Relaxed structures: Im-3m Na(110) on P42/mnm MoO2(101)

9 cells of Na(110) on 4 of MoO2(101), with [1-12] along [010]; the film is strained by +3.2% and −4.1% in the plane and +0.8% along its normal. The learned potential PET-MAD placed the film on the substrate, for up to three pairs of terminations. DFT then relaxed up to 6 Å on each side of the interface, with the rest of the substrate held and the rest of the film rigid, and the same atoms of each slab alone.

The interface (Mo40Na36O80), relaxed in r2SCAN+rVV10:
156
Lattice="9.8239 0 0 0 11.2157 0 0 0 35.84" pbc="T T F"
O 1.121 1.42 7.083
O 6.033 1.42 7.083
O 1.338 4.228 7.085
O 6.25 4.228 7.085
O 1.121 7.028 7.083
O 6.033 7.028 7.083
O 1.338 9.836 7.085
O 6.25 9.836 7.085
Mo 2.301 2.648 7.822
Mo 7.213 2.648 7.822
Mo 0.161 5.453 7.822
Mo 5.073 5.453 7.822
Mo 2.301 8.256 7.822
Mo 7.213 8.256 7.822
Mo 0.161 11.061 7.822
Mo 5.073 11.061 7.822
O 3.556 1.129 8.282
O 8.468 1.129 8.282
O 3.813 3.932 8.281
O 8.725 3.932 8.281
O 3.556 6.737 8.282
O 8.468 6.737 8.282
O 3.813 9.54 8.281
O 8.725 9.54 8.281
O 1.081 0.258 9.435
O 5.993 0.258 9.435
O 1.376 3.062 9.432
O 6.288 3.062 9.432
O 1.081 5.866 9.435
O 5.993 5.866 9.435
O 1.376 8.67 9.432
O 6.288 8.67 9.432
Mo 2.52 1.494 9.995
Mo 7.432 1.494 9.995
Mo 4.85 4.297 9.992
Mo 9.762 4.297 9.992
Mo 2.52 7.102 9.995
Mo 7.432 7.102 9.995
Mo 4.85 9.905 9.992
Mo 9.762 9.905 9.992
O 3.924 2.633 10.752
O 8.836 2.633 10.752
O 3.447 5.438 10.754
O 8.359 5.438 10.754
O 3.924 8.241 10.752
O 8.836 8.241 10.752
O 3.447 11.046 10.754
O 8.359 11.046 10.754
O 1.475 1.468 11.782
O 6.387 1.468 11.782
O 0.985 4.268 11.783
O 5.897 4.268 11.783
O 1.475 7.076 11.782
O 6.387 7.076 11.782
O 0.985 9.876 11.783
O 5.897 9.876 11.783
Mo 0 2.611 12.527
Mo 4.912 2.611 12.527
Mo 2.456 5.415 12.527
Mo 7.368 5.415 12.527
Mo 0 8.219 12.527
Mo 4.912 8.219 12.527
Mo 2.456 11.023 12.527
Mo 7.368 11.023 12.527
O 3.857 1.026 13.101
O 8.755 1.027 13.098
O 3.511 3.833 13.101
O 8.435 3.839 13.12
O 8.745 6.641 13.101
O 8.444 9.447 13.1
O 3.531 9.45 13.144
O 3.845 6.646 13.156
O 1.411 0.23 14.197
O 6.303 0.24 14.15
O 1.029 3.025 14.204
O 5.97 3.032 14.208
O 1.365 5.844 14.155
O 6.296 5.831 14.175
O 1.09 8.626 14.242
O 5.976 8.64 14.2
Mo 9.769 1.4 14.683
Mo 2.386 4.264 14.705
Mo 7.37 4.26 14.726
Mo 9.767 7.031 14.698
Mo 7.365 9.88 14.7
Mo 4.886 1.426 14.75
Mo 4.907 7.047 14.754
Mo 2.51 9.886 14.765
O 3.366 2.584 15.391
O 8.422 2.635 15.519
O 3.891 5.361 15.5
O 8.813 5.432 15.504
O 8.414 8.255 15.506
O 8.849 10.99 15.473
O 3.488 8.253 15.568
O 3.928 11.036 15.586
O 1.463 4.482 16.522
O 6.406 10.097 16.598
O 6.409 4.303 16.671
O 6.119 7.176 16.769
O 1.671 9.782 16.804
Mo 5.011 5.582 17.045
Mo 0.256 11.141 17.031
Mo 5.464 0.444 17.06
Mo 3.28 2.29 17.238
Mo 0.145 5.677 17.158
Mo 7.529 8.437 17.221
Mo 7.678 2.722 17.313
O 1.659 1.335 17.39
Mo 3.011 8.05 17.46
O 8.963 1.363 17.64
O 8.716 7.012 17.726
O 1.519 6.911 17.841
O 8.749 9.765 17.839
O 3.938 3.857 17.939
O 8.766 4.156 17.922
O 6.519 1.544 18.299
O 4.07 1.002 18.374
O 4.022 6.527 18.363
O 3.829 9.153 18.614
Na 0.514 2.75 18.785
Na 0.219 8.38 19.047
Na 2.399 10.877 18.972
Na 2.517 5.18 19.177
Na 8.064 0.116 19.354
Na 7.888 5.64 19.42
Na 5.204 2.908 19.637
Na 5.018 7.635 19.947
Na 5.005 10.745 19.925
Na 0.084 3.494 22.485
Na 0.245 10.941 22.482
Na 3.285 2.054 22.581
Na 0.236 7.133 22.599
Na 6.94 8.647 22.558
Na 6.654 4.846 22.679
Na 3.4 5.743 22.734
Na 6.72 1.127 22.762
Na 3.422 9.479 22.805
Na 1.781 0.973 25.608
Na 8.33 2.219 25.608
Na 5.055 3.466 25.608
Na 1.781 4.712 25.608
Na 8.33 5.958 25.608
Na 5.055 7.204 25.608
Na 1.781 8.45 25.608
Na 8.33 9.697 25.608
Na 5.055 10.943 25.608
Na 6.693 0.977 28.588
Na 3.418 2.223 28.588
Na 0.143 3.47 28.588
Na 6.693 4.716 28.588
Na 3.418 5.962 28.588
Na 0.143 7.208 28.588
Na 6.693 8.454 28.588
Na 3.418 9.701 28.588
Na 0.143 10.947 28.588

The strained slab of Im-3m Na(110) alone (Na36), relaxed in r2SCAN+rVV10:
36
Lattice="9.8239 0 0 0 11.2157 0 0 0 22.4" pbc="T T F"
Na 1.644 1.124 6.774
Na 8.195 2.376 6.775
Na 4.922 3.622 6.775
Na 1.649 4.857 6.766
Na 8.205 6.109 6.767
Na 4.924 7.36 6.771
Na 1.643 8.6 6.78
Na 8.196 9.849 6.765
Na 4.925 11.1 6.775
Na 6.582 1.119 9.704
Na 3.304 2.357 9.697
Na 0.02 3.608 9.702
Na 6.574 4.851 9.695
Na 3.303 6.096 9.694
Na 0.025 7.354 9.698
Na 6.575 8.59 9.694
Na 3.302 9.842 9.698
Na 0.028 11.088 9.698
Na 1.672 1.125 12.655
Na 8.221 2.371 12.655
Na 4.946 3.617 12.655
Na 1.672 4.863 12.655
Na 8.221 6.109 12.655
Na 4.946 7.356 12.655
Na 1.672 8.602 12.655
Na 8.221 9.848 12.655
Na 4.946 11.094 12.655
Na 6.584 1.129 15.635
Na 3.309 2.375 15.635
Na 0.035 3.621 15.635
Na 6.584 4.867 15.635
Na 3.309 6.113 15.635
Na 0.035 7.36 15.635
Na 6.584 8.606 15.635
Na 3.309 9.852 15.635
Na 0.035 11.098 15.635
